Relaxed structures from a DFT study of RuH2(PF3)2 adsorbed on Ru(0001)

They can include metastable forms and reference structures, such as a clean host or a free molecule. Learned potentials proposed many of the starting structures, and made any amorphous part.

A slab (F6H2P2Ru65), relaxed in rev-vdW-DF2 with the first 32 atoms held:
75
Lattice="10.8425 0 0 -5.4212 9.3898 0 0 0 25" pbc="T T F"
Ru 0 1.565 6
Ru 2.711 1.565 6
Ru 5.421 1.565 6
Ru 8.132 1.565 6
Ru -1.355 3.912 6
Ru 1.355 3.912 6
Ru 4.066 3.912 6
Ru 6.777 3.912 6
Ru -2.711 6.26 6
Ru 0 6.26 6
Ru 2.711 6.26 6
Ru 5.421 6.26 6
Ru -4.066 8.607 6
Ru -1.355 8.607 6
Ru 1.355 8.607 6
Ru 4.066 8.607 6
Ru 1.355 0.783 8.138
Ru 4.066 0.783 8.138
Ru 6.777 0.783 8.138
Ru 9.487 0.783 8.138
Ru 0 3.13 8.138
Ru 2.711 3.13 8.138
Ru 5.421 3.13 8.138
Ru 8.132 3.13 8.138
Ru -1.355 5.477 8.138
Ru 1.355 5.477 8.138
Ru 4.066 5.477 8.138
Ru 6.777 5.477 8.138
Ru -2.711 7.825 8.138
Ru 0 7.825 8.138
Ru 2.711 7.825 8.138
Ru 5.421 7.825 8.138
Ru 5.422 1.556 10.242
Ru 0.007 1.561 10.277
Ru 2.716 1.557 10.271
Ru 8.137 1.564 10.268
Ru -1.349 3.909 10.283
Ru 1.358 3.914 10.284
Ru 4.08 3.912 10.273
Ru 6.78 3.914 10.261
Ru 0.009 6.245 10.255
Ru -2.702 6.265 10.271
Ru 2.711 6.262 10.27
Ru 5.428 6.255 10.265
Ru -4.056 8.604 10.278
Ru -1.36 8.605 10.252
Ru 1.366 8.6 10.258
Ru 4.068 8.604 10.274
Ru 1.354 0.776 12.335
Ru 9.497 0.783 12.331
Ru -0.011 3.124 12.333
Ru 2.704 3.141 12.329
Ru 8.164 3.148 12.324
Ru -1.368 5.452 12.33
Ru 1.368 5.462 12.326
Ru 4.061 5.501 12.326
Ru 6.782 5.475 12.326
Ru -2.72 7.837 12.332
Ru 2.745 7.819 12.33
Ru 5.423 7.821 12.328
Ru 4.031 0.786 12.367
Ru 6.808 0.786 12.358
Ru 5.407 3.172 12.367
Ru 0.003 7.788 12.449
H 6.841 1.123 14.071
H 5.372 3.194 14.245
Ru 5.091 1.56 14.473
P 0.08 7.558 14.608
F 2.545 3.506 15.342
F -0.864 6.581 15.422
F 1.412 7.223 15.398
P 3.325 2.152 15.616
F -0.281 8.876 15.551
F 2.066 1.201 15.737
F 3.558 2.376 17.167

A slab (F6H2P2Ru65), relaxed in rev-vdW-DF2 with the first 32 atoms held:
75
Lattice="10.8425 0 0 -5.4212 9.3898 0 0 0 25" pbc="T T F"
Ru 0 1.565 6
Ru 2.711 1.565 6
Ru 5.421 1.565 6
Ru 8.132 1.565 6
Ru -1.355 3.912 6
Ru 1.355 3.912 6
Ru 4.066 3.912 6
Ru 6.777 3.912 6
Ru -2.711 6.26 6
Ru 0 6.26 6
Ru 2.711 6.26 6
Ru 5.421 6.26 6
Ru -4.066 8.607 6
Ru -1.355 8.607 6
Ru 1.355 8.607 6
Ru 4.066 8.607 6
Ru 1.355 0.783 8.138
Ru 4.066 0.783 8.138
Ru 6.777 0.783 8.138
Ru 9.487 0.783 8.138
Ru 0 3.13 8.138
Ru 2.711 3.13 8.138
Ru 5.421 3.13 8.138
Ru 8.132 3.13 8.138
Ru -1.355 5.477 8.138
Ru 1.355 5.477 8.138
Ru 4.066 5.477 8.138
Ru 6.777 5.477 8.138
Ru -2.711 7.825 8.138
Ru 0 7.825 8.138
Ru 2.711 7.825 8.138
Ru 5.421 7.825 8.138
Ru 0.006 1.557 10.276
Ru 2.713 1.563 10.26
Ru 5.436 1.557 10.252
Ru 8.142 1.56 10.271
Ru -1.343 3.914 10.277
Ru 1.362 3.909 10.278
Ru 4.07 3.911 10.262
Ru 6.783 3.913 10.268
Ru 0.005 6.25 10.278
Ru -2.706 6.257 10.276
Ru 2.72 6.258 10.277
Ru 5.428 6.253 10.267
Ru -4.056 8.604 10.267
Ru -1.353 8.6 10.266
Ru 1.365 8.602 10.271
Ru 4.07 8.605 10.268
Ru 1.349 0.782 12.33
Ru 9.493 0.775 12.332
Ru 0.01 3.125 12.332
Ru 2.685 3.145 12.328
Ru 8.156 3.141 12.33
Ru -1.352 5.476 12.328
Ru 1.363 5.473 12.332
Ru 4.064 5.482 12.331
Ru 6.78 5.499 12.331
Ru -2.728 7.809 12.33
Ru 0.004 7.803 12.329
Ru 2.719 7.822 12.333
Ru 5.426 7.822 12.332
Ru 4.043 0.763 12.356
Ru 6.814 0.759 12.358
Ru 5.426 3.153 12.363
H 3.98 0.884 14.111
H 5.304 3.115 14.119
Ru 5.691 1.375 14.546
F 8.111 3.52 15.221
F -0.498 7.636 15.301
P 7.423 2.149 15.641
P 0.407 8.887 15.67
F 8.744 1.3 15.81
F 1.775 8.116 15.831
F 7.214 2.504 17.168
F 0.026 8.949 17.203

A slab (F6H2P2Ru65), relaxed in rev-vdW-DF2 with the first 32 atoms held:
75
Lattice="10.8425 0 0 -5.4212 9.3898 0 0 0 25" pbc="T T F"
Ru 0 1.565 6
Ru 2.711 1.565 6
Ru 5.421 1.565 6
Ru 8.132 1.565 6
Ru -1.355 3.912 6
Ru 1.355 3.912 6
Ru 4.066 3.912 6
Ru 6.777 3.912 6
Ru -2.711 6.26 6
Ru 0 6.26 6
Ru 2.711 6.26 6
Ru 5.421 6.26 6
Ru -4.066 8.607 6
Ru -1.355 8.607 6
Ru 1.355 8.607 6
Ru 4.066 8.607 6
Ru 1.355 0.783 8.138
Ru 4.066 0.783 8.138
Ru 6.777 0.783 8.138
Ru 9.487 0.783 8.138
Ru 0 3.13 8.138
Ru 2.711 3.13 8.138
Ru 5.421 3.13 8.138
Ru 8.132 3.13 8.138
Ru -1.355 5.477 8.138
Ru 1.355 5.477 8.138
Ru 4.066 5.477 8.138
Ru 6.777 5.477 8.138
Ru -2.711 7.825 8.138
Ru 0 7.825 8.138
Ru 2.711 7.825 8.138
Ru 5.421 7.825 8.138
Ru 0.005 1.567 10.268
Ru 2.724 1.563 10.276
Ru 5.421 1.564 10.276
Ru 8.141 1.567 10.269
Ru -1.349 3.908 10.268
Ru 1.359 3.91 10.276
Ru 4.073 3.908 10.277
Ru 6.786 3.91 10.278
Ru -2.707 6.258 10.267
Ru 0.009 6.257 10.266
Ru 2.716 6.253 10.261
Ru 5.427 6.252 10.262
Ru -4.056 8.604 10.269
Ru -1.349 8.601 10.277
Ru 1.358 8.602 10.267
Ru 4.071 8.613 10.252
Ru 1.379 0.794 12.33
Ru 4.07 0.777 12.328
Ru 6.764 0.791 12.328
Ru 0 3.136 12.334
Ru 2.715 3.135 12.331
Ru 5.425 3.136 12.333
Ru 8.136 3.135 12.333
Ru 4.067 5.439 12.328
Ru -1.354 5.48 12.333
Ru 1.355 5.467 12.329
Ru 6.782 5.47 12.331
Ru -2.688 7.814 12.329
Ru -0.019 7.814 12.33
Ru 9.489 0.823 12.358
Ru 2.69 7.809 12.359
Ru 5.445 7.811 12.359
H 2.767 7.71 14.114
H 5.36 7.726 14.117
Ru 4.057 8.94 14.546
F 1.708 0.55 15.235
F 6.391 0.482 15.28
P 0.175 0.655 15.645
P 7.926 0.622 15.663
F 0.112 2.225 15.801
F 7.956 2.192 15.826
F 0.366 0.307 17.175
F 7.771 0.262 17.195

A slab (F6H2P2Ru65), relaxed in rev-vdW-DF2 with the first 32 atoms held:
75
Lattice="10.8425 0 0 -5.4212 9.3898 0 0 0 25" pbc="T T F"
Ru 0 1.565 6
Ru 2.711 1.565 6
Ru 5.421 1.565 6
Ru 8.132 1.565 6
Ru -1.355 3.912 6
Ru 1.355 3.912 6
Ru 4.066 3.912 6
Ru 6.777 3.912 6
Ru -2.711 6.26 6
Ru 0 6.26 6
Ru 2.711 6.26 6
Ru 5.421 6.26 6
Ru -4.066 8.607 6
Ru -1.355 8.607 6
Ru 1.355 8.607 6
Ru 4.066 8.607 6
Ru 1.355 0.783 8.138
Ru 4.066 0.783 8.138
Ru 6.777 0.783 8.138
Ru 9.487 0.783 8.138
Ru 0 3.13 8.138
Ru 2.711 3.13 8.138
Ru 5.421 3.13 8.138
Ru 8.132 3.13 8.138
Ru -1.355 5.477 8.138
Ru 1.355 5.477 8.138
Ru 4.066 5.477 8.138
Ru 6.777 5.477 8.138
Ru -2.711 7.825 8.138
Ru 0 7.825 8.138
Ru 2.711 7.825 8.138
Ru 5.421 7.825 8.138
Ru -0.013 1.568 10.246
Ru -2.708 6.235 10.245
Ru 2.724 1.565 10.267
Ru 5.418 1.557 10.277
Ru 8.131 1.561 10.276
Ru -1.345 3.911 10.273
Ru 1.362 3.91 10.266
Ru 4.074 3.91 10.276
Ru 6.778 3.898 10.277
Ru 0.007 6.257 10.265
Ru 2.719 6.258 10.27
Ru 5.428 6.268 10.276
Ru -4.064 8.603 10.272
Ru -1.342 8.607 10.269
Ru 1.362 8.603 10.277
Ru 4.084 8.598 10.277
Ru 6.768 0.774 12.333
Ru 9.457 0.786 12.328
Ru 1.327 0.904 12.341
Ru -0.002 3.133 12.324
Ru 5.414 3.121 12.334
Ru 8.142 3.133 12.332
Ru 2.722 3.157 12.331
Ru 6.77 5.44 12.328
Ru -1.355 5.469 12.323
Ru 1.36 5.477 12.33
Ru 4.074 5.494 12.337
Ru -2.625 7.734 12.335
Ru 0.028 7.821 12.331
Ru 2.731 7.822 12.337
Ru 4.026 0.754 12.374
Ru 5.407 7.814 12.378
H 1.081 1.07 14.215
H -2.598 7.435 14.21
Ru -3.522 8.916 14.387
F 4.358 8.557 15.745
P 3.328 0.349 15.838
F 3.625 1.902 15.823
F 5.58 6.505 15.765
P 5.86 8.062 15.793
F -0.598 9.227 15.818
F 3.091 0.208 17.39
F 6.06 8.197 17.352

A slab (F6H2P2Ru65), relaxed in rev-vdW-DF2 with the first 32 atoms held:
75
Lattice="10.8425 0 0 -5.4212 9.3898 0 0 0 25" pbc="T T F"
Ru 0 1.565 6
Ru 2.711 1.565 6
Ru 5.421 1.565 6
Ru 8.132 1.565 6
Ru -1.355 3.912 6
Ru 1.355 3.912 6
Ru 4.066 3.912 6
Ru 6.777 3.912 6
Ru -2.711 6.26 6
Ru 0 6.26 6
Ru 2.711 6.26 6
Ru 5.421 6.26 6
Ru -4.066 8.607 6
Ru -1.355 8.607 6
Ru 1.355 8.607 6
Ru 4.066 8.607 6
Ru 1.355 0.783 8.138
Ru 4.066 0.783 8.138
Ru 6.777 0.783 8.138
Ru 9.487 0.783 8.138
Ru 0 3.13 8.138
Ru 2.711 3.13 8.138
Ru 5.421 3.13 8.138
Ru 8.132 3.13 8.138
Ru -1.355 5.477 8.138
Ru 1.355 5.477 8.138
Ru 4.066 5.477 8.138
Ru 6.777 5.477 8.138
Ru -2.711 7.825 8.138
Ru 0 7.825 8.138
Ru 2.711 7.825 8.138
Ru 5.421 7.825 8.138
Ru -1.333 3.909 10.25
Ru 1.369 8.59 10.25
Ru 0 1.557 10.286
Ru 2.714 1.563 10.273
Ru 5.42 1.57 10.27
Ru 8.138 1.562 10.263
Ru 1.371 3.91 10.283
Ru 4.072 3.909 10.275
Ru 6.772 3.911 10.27
Ru 2.721 6.247 10.283
Ru -2.705 6.257 10.268
Ru 0.005 6.257 10.256
Ru 5.424 6.258 10.273
Ru -4.063 8.606 10.269
Ru -1.349 8.604 10.268
Ru 4.073 8.611 10.286
Ru 6.651 0.668 12.319
Ru 1.342 0.781 12.338
Ru 4.048 0.767 12.335
Ru 0.035 3.141 12.333
Ru 2.718 3.119 12.337
Ru 8.168 3.296 12.319
Ru -1.352 5.471 12.323
Ru 1.348 5.482 12.33
Ru 4.08 5.476 12.337
Ru 6.781 5.5 12.335
Ru -2.708 7.823 12.327
Ru 0.007 7.825 12.323
Ru 2.719 7.789 12.333
Ru 5.416 7.837 12.338
Ru 9.52 0.764 12.402
Ru 5.48 3.096 12.413
H 6.181 2.689 14.086
H 9.268 0.91 14.343
Ru 7.784 1.766 14.284
F -0.727 3.675 15.614
F 1.883 8.181 15.613
P 6.901 0.322 15.727
P 8.589 3.255 15.727
F 5.332 0.128 15.789
F 7.969 4.711 15.787
F 7.143 0.465 17.281
F 8.584 2.976 17.281
